Relaxed point defects in Ca2SnO4 (Pbam)

Each is one defect in a periodic cell, named by the atoms that it adds and removes. Nearby atoms may have rearranged, and its site needn't be the most stable one. Unless it was free, the lattice is the bulk crystal's, which may come from another functional.

Ag in place of one Ca atom (AgCa23O48Sn12, charge +3), loosely relaxed in r2SCAN:
84
Lattice="5.7442 -9.7152 0 5.7442 9.7152 0 5.7442 0 9.7996" pbc="T T T"
Ca 5.416 -3.106 0.033
Ca 2.525 -1.867 0.003
Ca 8.239 -1.737 0.006
O 7.042 0.481 -0.001
Ca 3.339 1.634 0.004
Ca 6.133 3.045 0.009
O 10.2 -0.294 0.072
O 1.353 0.318 0.058
O 4.306 -5.613 0.428
O 4.924 -6.787 1.119
O 7.761 -6.707 1.456
Sn 8.609 -4.806 1.586
O 9.443 -2.948 1.636
Sn 11.559 -0.22 1.617
Sn 5.745 -0.019 1.648
O 4.939 1.846 1.635
O 6.565 7.662 1.648
O 3.669 -3.061 1.651
O 6.541 -1.875 1.653
O 7.817 2.955 1.667
Sn 8.532 4.849 1.781
O 10.153 -0.304 3.125
O 12.717 0.55 3.135
Ca 6.131 -6.518 3.227
O 9.862 -5.383 3.199
O 7.287 -4.406 3.212
Ca 3.261 1.757 3.244
Ca 11.071 -3.181 3.29
Ca 5.343 -3.082 3.296
Ca 8.215 -1.728 3.261
O 4.415 -0.467 3.292
O 7.03 0.485 3.293
Ca 8.932 1.798 3.329
Ca 6.103 3.058 3.287
Ca 8.242 7.917 3.29
O 9.864 4.358 3.369
O 7.255 5.287 3.355
Sn 8.591 -4.871 4.833
O 12.244 -1.821 4.84
O 7.799 -6.74 4.85
O 9.378 -3.002 4.886
O 6.515 -1.854 4.923
Sn 5.736 0.016 4.918
Sn 11.476 0.043 4.878
O 4.94 1.879 4.916
O 10.685 1.895 4.854
O 9.369 6.723 4.934
O 7.803 2.966 4.954
Sn 8.6 4.84 4.98
Ca 9.01 -7.92 6.498
O 9.855 -5.367 6.495
O 7.242 -4.401 6.465
Ca 11.094 -3.071 6.524
Ca 8.213 -1.765 6.526
Ca 13.957 -1.712 6.536
O 10.177 -0.478 6.501
O 12.786 0.504 6.495
Ca 9.017 1.732 6.538
Ca 11.854 3.06 6.507
Ca 6.126 3.159 6.534
Ca 11.066 6.632 6.53
O 4.431 -0.379 6.623
O 7.065 0.448 6.573
O 9.88 4.348 6.605
O 7.287 5.31 6.59
Sn 8.492 -4.855 8.022
O 9.458 -3.123 8.213
O 6.538 -1.919 8.194
O 12.284 -1.872 8.155
Sn 5.796 -0.031 8.178
Sn 11.499 -0.015 8.155
O 10.702 1.847 8.162
O 7.848 2.955 8.242
O 13.595 2.972 8.156
Sn 8.629 4.922 8.192
O 9.435 6.787 8.172
O 10.874 -7.757 8.264
Ag 12.179 -6.882 9.64
O 13.136 -4.269 9.776
O 10.201 -0.526 9.796
Ca 14.71 1.768 9.758
O 9.941 4.395 9.793
O 13.171 5.259 9.793
Ca 11.124 6.494 9.784

Ag in place of one Ca atom (AgCa23O48Sn12, charge +2, atomic moments summing to 0.9 μB), loosely relaxed in r2SCAN:
84
Lattice="5.7442 -9.7152 0 5.7442 9.7152 0 5.7442 0 9.7996" pbc="T T T"
Ag 6.288 -7.037 0
O 4.18 -5.336 0
O 7.386 -4.227 0
Ca 5.379 -3.137 0
Ca 2.512 -1.829 -0.001
Ca 8.206 -1.752 0
O 4.427 -0.469 0
O 10.199 -0.435 0
O 1.337 0.414 0
O 7.031 0.484 0
Ca 3.343 1.723 0
Ca 8.991 1.771 0
Ca 6.144 3.083 0
O 4.153 4.378 0
O 7.348 5.299 -0.001
Ca 5.348 6.579 0
O 7.698 -6.707 1.477
O 10.826 1.926 1.495
Sn 8.582 -4.795 1.599
O 3.665 -3.019 1.638
O 9.424 -2.949 1.648
O 6.52 -1.864 1.647
Sn 11.485 -0.066 1.644
Sn 5.734 -0.004 1.64
O 4.939 1.871 1.638
O 7.844 2.969 1.637
O 6.54 7.805 1.621
Sn 8.604 4.845 1.676
Ca 6.117 -6.562 3.243
O 9.84 -5.391 3.197
O 7.277 -4.404 3.231
O 10.15 -0.374 3.213
O 12.776 0.472 3.225
Ca 5.334 -3.072 3.277
Ca 11.082 -3.128 3.269
Ca 8.204 -1.733 3.266
O 4.419 -0.457 3.288
O 7.036 0.497 3.28
Ca 3.261 1.754 3.266
Ca 8.987 1.797 3.287
Ca 6.121 3.08 3.271
O 9.887 4.361 3.301
O 7.284 5.301 3.286
Ca 8.215 7.941 3.273
O 7.802 -6.742 4.868
Sn 8.585 -4.869 4.869
O 9.382 -3.004 4.875
O 6.503 -1.85 4.925
O 12.247 -1.85 4.874
Sn 5.738 0.028 4.905
Sn 11.482 0.027 4.894
O 4.942 1.891 4.918
O 10.686 1.891 4.881
O 7.802 2.973 4.932
Sn 8.585 4.847 4.931
O 9.382 6.712 4.924
Ca 8.987 -7.919 6.512
O 9.888 -5.354 6.498
O 7.283 -4.414 6.513
Ca 11.079 -3.073 6.522
Ca 8.215 -1.774 6.526
Ca 13.949 -1.733 6.533
O 10.164 -0.457 6.511
O 12.78 0.496 6.519
Ca 9.005 1.754 6.533
Ca 11.865 3.08 6.528
Ca 11.082 6.587 6.53
O 4.406 -0.374 6.586
O 7.031 0.472 6.574
Ca 6.117 3.153 6.557
O 9.84 4.324 6.602
O 7.277 5.311 6.568
Sn 8.605 -4.871 8.123
O 9.409 -3.019 8.161
O 6.54 -1.91 8.178
O 12.265 -1.864 8.152
Sn 5.741 -0.065 8.155
Sn 11.478 -0.004 8.159
O 10.684 1.87 8.161
O 13.588 2.969 8.162
Sn 8.582 4.919 8.2
O 9.424 6.766 8.151
O 10.826 -7.789 8.304
O 7.698 3.008 8.322

Ag in place of one Ca atom (AgCa63O128Sn32, charge -1), loosely relaxed in r2SCAN:
224
Lattice="11.4883 -9.7152 0 11.4883 9.7152 0 0 -9.7152 13.0662" pbc="T T T"
Ag 11.868 -6.476 0.001
O 9.844 -5.302 0
O 15.704 -5.301 0
O 7.275 -4.38 0
O 13.162 -4.246 0
Ca 11.094 -3.154 0
Ca 5.333 -3.089 0
Ca 16.843 -3.086 0.001
Ca 2.469 -1.79 -0.001
Ca 8.215 -1.761 0
Ca 13.958 -1.775 0
Ca 19.709 -1.746 0.001
O 4.437 -0.488 0
O 10.171 -0.458 0
O 15.935 -0.462 0
O 21.681 -0.495 -0.001
O 1.343 0.346 -0.001
O 7.053 0.466 0
O 12.792 0.47 0
O 18.552 0.49 0
Ca 3.178 1.791 -0.001
Ca 9.017 1.763 0
Ca 14.765 1.759 0
Ca 20.596 1.837 0
Ca 6.134 3.08 0
Ca 11.89 3.088 0
Ca 17.646 3.082 0
O 9.923 4.381 0
O 15.663 4.378 0
O 7.312 5.323 0
O 13.053 5.313 -0.001
Ca 11.083 6.61 -0.001
Sn 11.499 -9.731 1.623
O 7.822 -6.723 1.648
Sn 8.595 -4.847 1.638
Sn 14.381 -4.84 1.628
O 3.653 -2.996 1.64
O 9.39 -2.975 1.637
O 15.168 -2.963 1.648
O 6.523 -1.872 1.638
O 12.26 -1.875 1.632
O 18.024 -1.866 1.635
Sn 5.733 0 1.625
Sn 11.483 -0.004 1.63
Sn 17.243 0.006 1.633
O 4.957 1.869 1.63
O 10.707 1.874 1.637
O 16.448 1.874 1.638
O 7.836 2.979 1.635
O 13.577 2.975 1.637
Sn 14.36 4.848 1.635
Sn 8.613 4.854 1.631
O 9.393 6.726 1.634
O 12.265 7.812 1.644
O 10.667 -7.906 1.693
O 13.657 -6.717 1.679
Ca 11.885 -6.609 3.167
O 10.188 -10.222 3.28
O 12.812 -9.271 3.26
Ca 9.008 -7.964 3.277
Ca 14.766 -7.964 3.273
Ca 6.142 -6.619 3.273
Ca 17.633 -6.621 3.263
O 4.176 -5.332 3.272
O 9.913 -5.312 3.268
O 15.693 -5.301 3.28
O 7.297 -4.382 3.278
O 13.065 -4.361 3.259
O 18.799 -4.391 3.267
Ca 5.337 -3.092 3.27
Ca 11.082 -3.093 3.266
Ca 16.836 -3.089 3.272
Ca 2.468 -1.77 3.268
Ca 8.213 -1.758 3.27
Ca 13.957 -1.763 3.266
Ca 19.703 -1.768 3.27
O 4.442 -0.481 3.27
O 10.177 -0.463 3.27
O 15.925 -0.463 3.268
O 7.05 0.466 3.264
O 12.792 0.471 3.266
O 18.538 0.466 3.275
Ca 9.018 1.762 3.269
Ca 14.762 1.76 3.272
Ca 11.891 3.093 3.275
O 9.922 4.385 3.266
O 13.05 5.317 3.27
Ca 11.083 6.619 3.27
O 12.272 -11.594 4.907
Sn 11.491 -9.715 4.885
O 4.96 -7.84 4.908
O 10.712 -7.841 4.887
O 16.457 -7.841 4.901
O 7.829 -6.726 4.908
O 13.575 -6.727 4.882
Sn 2.868 -4.86 4.904
Sn 8.618 -4.856 4.9
Sn 14.358 -4.855 4.886
Sn 20.104 -4.862 4.898
O 3.651 -2.987 4.905
O 9.394 -2.979 4.905
O 15.14 -2.977 4.906
O 20.882 -2.988 4.905
O 6.525 -1.874 4.904
O 12.266 -1.871 4.902
O 18.014 -1.872 4.907
Sn 5.746 0 4.898
Sn 11.488 0.003 4.903
Sn 17.229 0.001 4.9
O 10.708 1.878 4.906
O 7.836 2.98 4.901
O 13.577 2.98 4.909
Ca 11.087 -12.81 6.534
Ca 8.215 -11.474 6.533
Ca 13.958 -11.475 6.534
O 10.183 -10.182 6.53
O 15.926 -10.182 6.531
O 7.052 -9.245 6.533
O 12.795 -9.247 6.528
Ca 9.023 -7.952 6.527
Ca 14.759 -7.949 6.523
Ca 6.145 -6.617 6.537
Ca 11.891 -6.62 6.506
Ca 17.633 -6.618 6.53
O 4.175 -5.326 6.537
O 9.922 -5.328 6.534
O 15.664 -5.327 6.53
O 21.41 -5.327 6.533
O 1.565 -4.388 6.538
O 7.308 -4.39 6.536
O 13.052 -4.39 6.528
O 18.796 -4.39 6.53
Ca 5.341 -3.097 6.534
Ca 11.087 -3.095 6.532
Ca 16.829 -3.097 6.532
Ca 8.215 -1.758 6.534
Ca 13.958 -1.759 6.532
O 10.183 -0.465 6.536
O 15.925 -0.466 6.536
O 7.052 0.47 6.533
O 12.796 0.469 6.537
Ca 9.023 1.764 6.538
Ca 14.759 1.769 6.543
Ca 11.891 3.098 6.56
O 9.394 -12.694 8.162
O 15.141 -12.692 8.16
O 12.266 -11.587 8.165
Sn 5.746 -9.715 8.168
Sn 11.488 -9.713 8.163
Sn 17.23 -9.715 8.166
O 4.968 -7.84 8.165
O 10.707 -7.839 8.159
O 16.448 -7.841 8.158
O 2.086 -6.725 8.184
O 7.836 -6.736 8.165
O 13.577 -6.737 8.157
O 19.317 -6.726 8.158
Sn 2.869 -4.854 8.181
Sn 8.616 -4.862 8.167
Sn 14.356 -4.862 8.161
Sn 20.106 -4.856 8.167
O 9.394 -2.989 8.161
O 15.139 -2.988 8.162
O 6.526 -1.873 8.16
O 12.272 -1.878 8.159
O 18.013 -1.875 8.163
Sn 11.491 0.001 8.18
O 10.713 1.875 8.178
O 9.913 -15.027 9.799
O 13.065 -14.075 9.807
Ca 11.082 -12.809 9.8
Ca 8.212 -11.474 9.797
Ca 13.957 -11.479 9.8
O 4.442 -10.196 9.796
O 10.177 -10.179 9.797
O 15.925 -10.179 9.799
O 7.05 -9.249 9.802
O 12.791 -9.245 9.8
O 18.538 -9.25 9.791
Ca 3.277 -7.963 9.792
Ca 9.017 -7.954 9.797
Ca 14.762 -7.957 9.794
Ca 20.496 -7.964 9.788
Ca 6.145 -6.621 9.803
Ca 11.89 -6.623 9.79
Ca 17.63 -6.62 9.793
O 4.204 -5.301 9.787
O 9.923 -5.331 9.8
O 15.664 -5.332 9.794
O 7.312 -4.391 9.799
O 13.05 -4.4 9.795
O 18.786 -4.382 9.789
Ca 5.348 -3.09 9.795
Ca 11.083 -3.097 9.795
Ca 16.825 -3.092 9.795
Ca 8.216 -1.768 9.797
Ca 13.956 -1.77 9.798
O 10.188 -0.506 9.785
O 12.812 0.445 9.804
Ca 11.884 -16.324 9.899
Sn 8.595 -14.563 11.429
Sn 14.381 -14.555 11.439
O 9.389 -12.691 11.43
O 15.169 -12.678 11.418
O 6.523 -11.588 11.429
O 12.259 -11.591 11.433
O 18.024 -11.582 11.433
Sn 5.733 -9.715 11.441
Sn 11.482 -9.72 11.436
Sn 17.243 -9.709 11.434
O 22.155 -7.907 11.373
O 4.957 -7.846 11.435
O 10.707 -7.842 11.429
O 16.448 -7.842 11.428
O 2.168 -6.717 11.387
O 7.836 -6.736 11.431
O 13.577 -6.741 11.429
O 19.31 -6.723 11.418
Sn 8.613 -4.861 11.435
Sn 14.36 -4.868 11.43
O 9.393 -2.989 11.433
O 15.142 -2.997 11.425
O 12.265 -1.903 11.421
Sn 11.499 -0.016 11.442

Ag in place of one Ca atom (AgCa63O128Sn32, charge +1), relaxed in r2SCAN:
224
Lattice="11.4883 -9.7152 0 11.4883 9.7152 0 0 -9.7152 13.0662" pbc="T T T"
Ag 12.07 -6.986 0
O 9.884 -5.328 0.001
O 15.658 -5.317 0
O 7.292 -4.391 0.001
O 13.139 -4.225 0
Ca 5.357 -3.1 -0.001
Ca 11.099 -3.144 0
Ca 16.849 -3.053 0.001
Ca 2.488 -1.842 -0.001
Ca 8.229 -1.752 0.001
Ca 13.958 -1.738 0.001
Ca 19.726 -1.738 0.001
O 4.45 -0.492 -0.001
O 15.953 -0.453 0.001
O 10.181 -0.449 0.001
O 21.702 -0.428 0
O 1.396 0.305 0
O 7.046 0.48 -0.001
O 12.798 0.48 0
O 18.571 0.496 0.001
Ca 3.324 1.681 0
Ca 9.021 1.772 0.001
Ca 14.776 1.763 0
Ca 20.534 1.843 0.001
Ca 6.147 3.108 0.001
Ca 11.901 3.083 0
Ca 17.646 3.099 0.001
O 9.922 4.387 0.001
O 15.675 4.376 -0.001
O 7.308 5.336 0
O 13.073 5.312 -0.001
Ca 11.091 6.566 -0.001
O 10.867 -7.79 1.504
O 13.49 -6.7 1.489
Sn 11.539 -9.779 1.621
O 7.858 -6.733 1.643
Sn 8.619 -4.842 1.625
Sn 14.353 -4.785 1.601
O 3.671 -3.005 1.643
O 9.404 -2.97 1.637
O 15.175 -2.936 1.646
O 6.535 -1.876 1.637
O 12.272 -1.862 1.639
O 18.041 -1.85 1.635
Sn 5.752 -0.007 1.635
Sn 11.488 0.006 1.635
Sn 17.256 0.022 1.635
O 4.945 1.867 1.63
O 10.71 1.88 1.639
O 16.466 1.889 1.637
O 7.829 2.991 1.633
O 13.588 2.974 1.638
Sn 14.376 4.839 1.639
Sn 8.612 4.865 1.634
O 9.404 6.739 1.635
O 12.273 7.775 1.641
O 10.186 -10.098 3.204
O 12.812 -9.248 3.227
Ca 11.883 -6.545 3.231
O 15.614 -5.371 3.204
O 13.046 -4.394 3.232
Ca 14.769 -7.96 3.267
Ca 9.019 -7.913 3.269
Ca 6.152 -6.613 3.271
Ca 17.636 -6.621 3.262
O 4.187 -5.335 3.282
O 9.917 -5.327 3.268
O 7.314 -4.387 3.267
O 18.79 -4.387 3.267
Ca 5.354 -3.102 3.273
Ca 11.085 -3.065 3.266
Ca 16.845 -3.071 3.261
Ca 2.483 -1.786 3.266
Ca 8.218 -1.753 3.268
Ca 13.968 -1.728 3.267
Ca 19.717 -1.74 3.266
O 4.434 -0.463 3.266
O 10.186 -0.461 3.279
O 15.945 -0.452 3.268
O 7.048 0.48 3.263
O 12.799 0.48 3.276
O 18.561 0.49 3.276
Ca 9.023 1.77 3.27
Ca 14.774 1.769 3.273
Ca 11.899 3.09 3.274
O 9.921 4.39 3.266
O 13.066 5.314 3.276
Ca 11.095 6.581 3.271
O 12.263 -11.572 4.88
Sn 11.503 -9.693 4.887
O 4.971 -7.83 4.909
O 10.724 -7.82 4.862
O 16.445 -7.839 4.888
O 7.847 -6.727 4.9
O 13.572 -6.728 4.861
O 19.325 -6.725 4.899
Sn 2.88 -4.862 4.912
Sn 14.357 -4.857 4.883
Sn 8.617 -4.846 4.902
Sn 20.104 -4.849 4.899
O 3.657 -2.988 4.91
O 9.401 -2.974 4.904
O 15.146 -2.991 4.88
O 20.888 -2.972 4.892
O 6.528 -1.869 4.902
O 12.277 -1.862 4.909
O 18.024 -1.86 4.898
Sn 5.746 0.003 4.899
Sn 11.494 0.012 4.909
Sn 17.244 0.015 4.903
O 10.712 1.883 4.914
O 13.584 2.984 4.917
Ca 11.086 -12.799 6.53
Ca 8.218 -11.466 6.534
Ca 13.962 -11.475 6.531
O 10.188 -10.166 6.508
O 15.93 -10.18 6.536
O 7.056 -9.235 6.542
O 12.801 -9.235 6.515
Ca 9.025 -7.942 6.529
Ca 14.768 -7.947 6.526
Ca 6.152 -6.617 6.538
Ca 11.893 -6.61 6.519
Ca 17.641 -6.618 6.53
O 9.925 -5.316 6.536
O 15.667 -5.331 6.505
O 21.413 -5.316 6.532
O 1.566 -4.385 6.548
O 7.311 -4.382 6.534
O 13.055 -4.387 6.517
O 18.799 -4.383 6.533
Ca 5.347 -3.087 6.542
Ca 11.087 -3.084 6.537
Ca 16.836 -3.089 6.524
Ca 8.218 -1.75 6.534
Ca 13.963 -1.759 6.535
O 15.929 -0.464 6.531
O 7.056 0.48 6.525
Ca 9.025 1.773 6.538
Ca 14.768 1.77 6.54
Ca 11.893 3.106 6.548
O 4.178 -5.329 6.56
O 10.189 -0.45 6.559
O 12.802 0.481 6.552
O 13.585 -6.734 8.148
O 9.401 -12.69 8.163
O 15.145 -12.705 8.188
O 6.527 -11.584 8.164
O 12.277 -11.578 8.159
Sn 5.745 -9.712 8.167
Sn 11.493 -9.705 8.159
Sn 17.244 -9.701 8.164
O 4.956 -7.838 8.179
O 10.712 -7.834 8.153
O 16.459 -7.831 8.158
O 2.082 -6.726 8.204
O 7.837 -6.724 8.168
O 19.335 -6.728 8.167
Sn 2.868 -4.854 8.183
Sn 14.369 -4.864 8.153
Sn 8.616 -4.849 8.168
Sn 20.106 -4.847 8.166
O 9.4 -2.971 8.175
O 15.145 -2.99 8.155
O 6.535 -1.86 8.17
O 12.264 -1.857 8.185
Sn 11.503 0.023 8.18
O 10.723 1.895 8.205
Ca 11.882 -16.261 9.835
O 9.917 -15.041 9.8
O 13.045 -14.109 9.834
Ca 11.084 -12.78 9.802
Ca 8.218 -11.468 9.799
Ca 13.968 -11.444 9.801
O 4.434 -10.178 9.799
O 10.186 -10.176 9.788
O 15.945 -10.167 9.799
O 7.048 -9.235 9.802
O 12.799 -9.236 9.791
O 18.561 -9.226 9.791
Ca 3.28 -7.958 9.798
Ca 9.022 -7.945 9.797
Ca 14.774 -7.948 9.793
Ca 20.507 -7.914 9.799
Ca 6.148 -6.619 9.805
Ca 11.899 -6.627 9.792
Ca 17.641 -6.614 9.797
O 9.921 -5.326 9.801
O 15.676 -5.335 9.783
O 7.302 -4.386 9.8
O 13.065 -4.402 9.788
O 18.802 -4.387 9.8
Ca 5.357 -3.07 9.806
Ca 11.095 -3.135 9.795
Ca 16.842 -3.102 9.793
Ca 13.972 -1.786 9.798
Ca 8.229 -1.74 9.802
O 12.812 0.467 9.839
O 4.125 -5.371 9.861
O 10.186 -0.383 9.862
Sn 8.619 -14.557 11.443
O 9.403 -12.685 11.431
O 15.174 -12.653 11.422
O 6.534 -11.591 11.429
O 12.272 -11.577 11.428
O 18.04 -11.565 11.432
Sn 5.752 -9.722 11.43
Sn 11.488 -9.709 11.433
Sn 17.256 -9.693 11.433
O 4.945 -7.848 11.436
O 10.71 -7.835 11.428
O 16.466 -7.827 11.43
O 7.829 -6.724 11.434
O 13.588 -6.742 11.426
O 19.346 -6.733 11.424
Sn 8.612 -4.85 11.433
Sn 14.376 -4.877 11.425
O 9.404 -2.977 11.432
O 15.159 -3.006 11.421
O 12.273 -1.94 11.423
Sn 11.539 -0.064 11.445
Sn 14.352 -14.501 11.465
O 10.867 -17.506 11.562
O 13.489 -16.416 11.577

Ag in place of one Ca atom (AgCa63O128Sn32, atomic moments summing to 0.9 μB), loosely relaxed in r2SCAN:
224
Lattice="11.4883 -9.7152 0 11.4883 9.7152 0 0 -9.7152 13.0662" pbc="T T T"
Ag 11.99 -6.844 0.001
O 9.878 -5.333 0.001
O 15.687 -5.312 0.001
O 7.292 -4.39 0
O 13.14 -4.254 0.001
Ca 11.101 -3.164 0.001
Ca 5.348 -3.098 -0.001
Ca 16.843 -3.075 0.001
Ca 2.477 -1.809 -0.001
Ca 8.223 -1.762 0
Ca 13.958 -1.76 0.001
Ca 19.719 -1.745 0.001
O 4.442 -0.485 0
O 10.175 -0.456 0.001
O 15.943 -0.461 0.001
O 21.688 -0.46 -0.001
O 1.366 0.338 0
O 7.049 0.472 0
O 12.795 0.472 0
O 18.562 0.489 0.001
Ca 3.266 1.736 -0.001
Ca 9.019 1.765 0
Ca 14.771 1.757 0
Ca 20.556 1.83 0
Ca 6.144 3.096 0
Ca 11.895 3.083 0
Ca 17.644 3.09 0.001
O 9.925 4.384 0
O 15.669 4.376 -0.001
O 7.312 5.328 0
O 13.062 5.313 -0.001
Ca 11.087 6.593 -0.001
Sn 11.515 -9.752 1.622
O 10.757 -7.846 1.612
O 7.839 -6.733 1.645
O 13.57 -6.71 1.588
Sn 8.614 -4.852 1.629
Sn 14.363 -4.819 1.61
O 3.662 -3 1.64
O 9.4 -2.979 1.634
O 15.167 -2.954 1.646
O 6.529 -1.875 1.636
O 12.265 -1.873 1.635
O 18.032 -1.86 1.635
Sn 5.744 -0.005 1.631
Sn 11.486 -0.002 1.632
Sn 17.249 0.012 1.633
O 4.953 1.868 1.629
O 10.71 1.874 1.638
O 16.457 1.879 1.638
O 7.834 2.984 1.635
O 13.583 2.974 1.636
Sn 14.368 4.844 1.636
Sn 8.615 4.858 1.633
O 9.399 6.73 1.635
O 12.27 7.797 1.642
O 10.19 -10.165 3.245
O 12.811 -9.262 3.247
Ca 11.885 -6.575 3.211
O 15.652 -5.334 3.243
O 13.056 -4.38 3.249
Ca 14.761 -7.957 3.26
Ca 9.025 -7.942 3.263
Ca 6.148 -6.618 3.271
Ca 17.633 -6.62 3.262
O 4.182 -5.332 3.276
O 9.916 -5.322 3.271
O 7.309 -4.387 3.27
O 18.796 -4.389 3.267
Ca 5.347 -3.098 3.27
Ca 11.085 -3.083 3.266
Ca 16.839 -3.085 3.266
Ca 2.475 -1.777 3.266
Ca 8.215 -1.76 3.266
Ca 19.712 -1.755 3.267
Ca 13.962 -1.75 3.266
O 4.436 -0.47 3.267
O 10.183 -0.466 3.275
O 15.936 -0.459 3.269
O 7.05 0.472 3.264
O 12.796 0.473 3.271
O 18.551 0.477 3.275
Ca 9.021 1.763 3.269
Ca 14.768 1.764 3.271
Ca 11.895 3.09 3.273
O 9.924 4.386 3.267
O 13.059 5.315 3.272
Ca 11.09 6.601 3.269
O 12.268 -11.587 4.895
Sn 11.498 -9.708 4.888
O 4.965 -7.837 4.908
O 10.72 -7.833 4.877
O 16.448 -7.841 4.891
O 7.841 -6.732 4.9
O 13.574 -6.728 4.872
Sn 2.875 -4.861 4.908
Sn 8.616 -4.853 4.9
Sn 14.359 -4.856 4.888
Sn 20.105 -4.857 4.899
O 3.655 -2.987 4.906
O 9.398 -2.978 4.904
O 15.144 -2.984 4.894
O 20.887 -2.982 4.899
O 6.527 -1.873 4.903
O 12.272 -1.869 4.905
O 18.02 -1.868 4.901
Sn 5.745 0 4.897
Sn 11.492 0.005 4.907
Sn 17.238 0.006 4.902
O 10.712 1.878 4.909
O 7.837 2.983 4.9
O 13.582 2.981 4.911
Ca 11.087 -12.807 6.532
Ca 8.218 -11.472 6.533
Ca 13.96 -11.477 6.533
O 10.186 -10.176 6.52
O 15.927 -10.181 6.533
O 7.055 -9.241 6.538
O 12.8 -9.242 6.523
Ca 9.026 -7.95 6.528
Ca 14.764 -7.948 6.524
Ca 6.149 -6.62 6.537
Ca 11.893 -6.618 6.516
Ca 17.637 -6.621 6.53
O 4.179 -5.328 6.547
O 9.924 -5.325 6.534
O 15.668 -5.33 6.519
O 21.412 -5.324 6.533
O 1.565 -4.388 6.541
O 7.309 -4.389 6.535
O 13.054 -4.39 6.524
O 18.797 -4.389 6.532
Ca 5.344 -3.093 6.537
Ca 11.088 -3.092 6.534
Ca 16.833 -3.094 6.529
Ca 8.218 -1.756 6.534
Ca 13.96 -1.762 6.534
O 10.186 -0.461 6.547
O 15.927 -0.465 6.534
O 7.055 0.473 6.528
O 12.801 0.475 6.544
Ca 9.026 1.766 6.539
Ca 14.764 1.77 6.542
Ca 11.893 3.1 6.551
O 9.397 -12.694 8.163
O 15.144 -12.697 8.173
O 6.527 -11.587 8.164
O 12.271 -11.585 8.163
Sn 5.745 -9.714 8.169
Sn 11.492 -9.712 8.16
Sn 17.238 -9.71 8.165
O 4.959 -7.84 8.175
O 10.711 -7.839 8.157
O 16.454 -7.839 8.159
O 2.085 -6.726 8.193
O 7.837 -6.732 8.167
O 13.582 -6.736 8.154
O 19.33 -6.733 8.167
Sn 2.87 -4.853 8.179
Sn 8.617 -4.857 8.168
Sn 14.364 -4.863 8.157
Sn 20.104 -4.853 8.167
O 9.399 -2.982 8.168
O 15.144 -2.989 8.16
O 6.532 -1.868 8.167
O 12.269 -1.871 8.171
Sn 11.499 0.009 8.178
O 10.72 1.883 8.19
O 9.917 -15.037 9.796
O 13.057 -14.095 9.818
Ca 11.084 -12.799 9.801
Ca 8.214 -11.475 9.801
Ca 13.962 -11.465 9.802
O 4.436 -10.184 9.799
O 10.183 -10.182 9.793
O 15.936 -10.175 9.799
O 7.05 -9.243 9.802
O 12.795 -9.243 9.796
O 18.551 -9.239 9.793
Ca 3.272 -7.955 9.806
Ca 9.021 -7.952 9.797
Ca 14.768 -7.953 9.795
Ca 20.513 -7.943 9.804
Ca 6.144 -6.619 9.805
Ca 11.895 -6.626 9.793
Ca 17.637 -6.619 9.796
O 4.163 -5.334 9.824
O 9.924 -5.33 9.8
O 15.671 -5.334 9.789
O 7.308 -4.389 9.799
O 13.059 -4.401 9.792
O 18.797 -4.388 9.797
Ca 5.35 -3.084 9.802
Ca 11.09 -3.114 9.796
Ca 16.835 -3.099 9.795
Ca 8.224 -1.755 9.8
Ca 13.964 -1.777 9.799
O 10.191 -0.45 9.82
O 12.812 0.454 9.819
Ca 11.884 -16.291 9.855
Sn 8.614 -14.568 11.438
O 9.4 -12.695 11.433
O 15.168 -12.669 11.422
O 6.528 -11.591 11.43
O 12.265 -11.588 11.432
O 18.032 -11.576 11.433
Sn 5.744 -9.72 11.435
Sn 11.486 -9.718 11.436
Sn 17.249 -9.704 11.435
O 4.953 -7.846 11.436
O 10.71 -7.842 11.428
O 16.457 -7.837 11.429
O 7.834 -6.731 11.432
O 13.583 -6.741 11.429
O 19.328 -6.734 11.422
Sn 8.615 -4.857 11.434
Sn 14.368 -4.872 11.428
O 9.4 -2.985 11.432
O 15.151 -3 11.425
O 12.27 -1.918 11.423
Sn 11.516 -0.037 11.443
O 10.757 -17.561 11.455
O 13.57 -16.424 11.479
Sn 14.364 -14.534 11.458
